Relaxed point defects in La2AgIn8 (P4/mmm)

Each is one defect in a periodic cell, named by the atoms that it adds and removes. Nearby atoms may have rearranged, and its site needn't be the most stable one. Unless it was free, the lattice is the bulk crystal's, which may come from another functional.

One interstitial In atom (Ag6In49La12), relaxed in r2SCAN with the lattice free:
67
Lattice="0 14.6143 0 -9.8067 -14.6143 0 -14.7101 -14.6143 12.2892" pbc="T T T"
In -9.923 -12.181 1.483
In -7.35 -9.572 1.474
In -7.35 -4.874 1.531
In -7.35 -0.176 1.474
In -4.778 2.433 1.483
In -2.447 9.74 1.521
In -9.804 -7.32 1.553
In -9.804 -2.428 1.553
In -4.896 -2.428 1.553
In -2.447 -0.015 1.584
In -2.447 4.882 1.584
In -4.896 7.294 1.553
In -7.35 2.433 3.106
In -12.254 -12.181 3.633
In -7.35 -7.238 3.704
In -7.35 -2.51 3.704
La -9.743 -9.781 3.834
In -12.254 -7.353 3.754
La -9.84 -4.874 3.784
La -4.861 -4.874 3.784
In -12.254 -2.395 3.754
La -9.743 0.033 3.834
La -4.957 0.033 3.834
La -4.957 4.833 3.834
In -14.647 -17.103 6.141
In -14.067 -12.181 6.141
In -12.254 -9.538 6.141
In -14.647 -7.259 6.141
In -9.86 -7.259 6.141
In -12.254 -4.874 6.141
In -7.35 -4.874 6.141
In -9.86 -2.488 6.141
In -7.35 -0.608 6.141
In -12.254 -0.209 6.141
In -10.44 2.433 6.141
In -7.35 2.433 6.141
In -7.35 5.475 6.141
La -19.55 -14.581 8.449
La -14.764 -14.581 8.449
La -19.55 -9.781 8.449
La -14.764 -9.781 8.449
La -19.646 -19.488 8.499
In -12.254 -7.353 8.529
La -14.668 -4.874 8.499
In -12.254 -2.395 8.529
In -17.157 -17.124 8.579
In -17.157 -7.238 8.579
In -12.254 -12.181 8.65
In -17.157 -12.181 9.177
In -22.06 -24.347 10.699
In -19.611 -21.934 10.73
In -19.611 -17.042 10.73
In -22.06 -14.63 10.699
In -14.703 -7.32 10.73
In -14.703 -2.428 10.73
In -22.06 -19.488 10.762
In -17.157 -14.79 10.809
In -19.729 -12.181 10.799
In -14.584 -12.181 10.799
In -17.157 -9.572 10.809
In -17.157 -4.874 10.752
Ag -19.609 -19.488 12.286
Ag -19.609 -14.635 12.286
Ag -19.609 -9.727 12.286
Ag -14.705 -9.727 12.286
Ag -14.705 -4.874 12.286
Ag -14.705 -0.021 12.286
